Relaxed point defects in VMoO3 (R3c)

Each is one defect in a periodic cell, named by the atoms that it adds and removes. Nearby atoms may have rearranged, and its site needn't be the most stable one. Unless it was free, the lattice is the bulk crystal's, which may come from another functional.

One O vacancy (Mo16O47V16), relaxed in r2SCAN:
79
Lattice="4.9795 8.6248 0 4.9795 -8.6248 0 0 22.9995 -9.8538" pbc="T T T"
V 0.03 23.029 -9.85
V 2.51 18.688 -9.817
V 7.477 18.687 -9.827
V 4.993 23.009 -9.829
Mo 4.989 20.127 -9.615
Mo 2.495 24.445 -9.61
Mo 4.981 28.75 -9.614
Mo 7.605 24.419 -9.526
O 4.163 13.005 -8.512
O 6.572 14.373 -8.487
O 1.712 17.29 -8.475
O 6.632 17.314 -8.495
O 4.11 18.654 -8.492
O 9.085 18.664 -8.488
O 1.711 20.087 -8.49
O 6.693 20.09 -8.491
O 4.165 21.624 -8.494
O 6.602 22.99 -8.478
O 4.203 24.405 -8.489
V 4.999 8.621 -7.363
V 2.499 12.944 -7.367
V 7.465 12.949 -7.365
V 4.94 17.214 -7.388
Mo 4.902 14.461 -7.223
Mo 7.475 18.687 -7.154
Mo 4.984 23.001 -7.151
Mo 2.5 18.69 -7.146
O 5.787 15.879 -6.055
O 5.802 7.245 -6.02
O 3.384 8.605 -6.032
O 5.773 10.031 -6.024
O 3.323 11.562 -6.036
O 8.297 11.568 -6.025
O 0.891 12.909 -6.031
O 5.87 12.955 -6.045
O 3.26 14.346 -6.024
O 8.257 14.347 -6.031
O 3.373 17.239 -6.006
O 5.773 18.622 -6.034
V 4.992 2.864 -4.895
V 2.48 7.193 -4.907
V 7.461 7.192 -4.888
V 4.998 11.529 -4.915
Mo 4.985 8.63 -4.686
Mo 2.495 12.935 -4.693
Mo 7.464 12.949 -4.698
Mo 4.991 17.243 -4.692
O 4.18 1.487 -3.555
O 6.608 2.849 -3.551
O 4.2 4.255 -3.559
O 1.673 5.818 -3.56
O 6.654 5.803 -3.56
O 4.096 7.166 -3.568
O 9.077 7.171 -3.558
O 1.714 8.597 -3.556
O 6.686 8.592 -3.551
O 4.173 10.131 -3.566
O 6.595 11.486 -3.568
O 4.201 12.91 -3.565
V 4.984 -2.87 -2.433
V 2.506 1.444 -2.435
V 7.492 1.437 -2.403
V 4.982 5.737 -2.439
Mo 5.011 2.863 -2.211
Mo 2.5 7.195 -2.224
Mo 7.475 7.188 -2.221
Mo 4.99 11.513 -2.235
O 5.812 -4.248 -1.101
O 3.382 -2.895 -1.097
O 5.774 -1.472 -1.095
O 8.309 0.05 -1.078
O 3.313 0.059 -1.091
O 0.89 1.43 -1.1
O 5.92 1.407 -1.074
O 3.296 2.836 -1.094
O 8.292 2.829 -1.07
O 5.813 4.367 -1.089
O 3.379 5.728 -1.102
O 5.758 7.137 -1.103
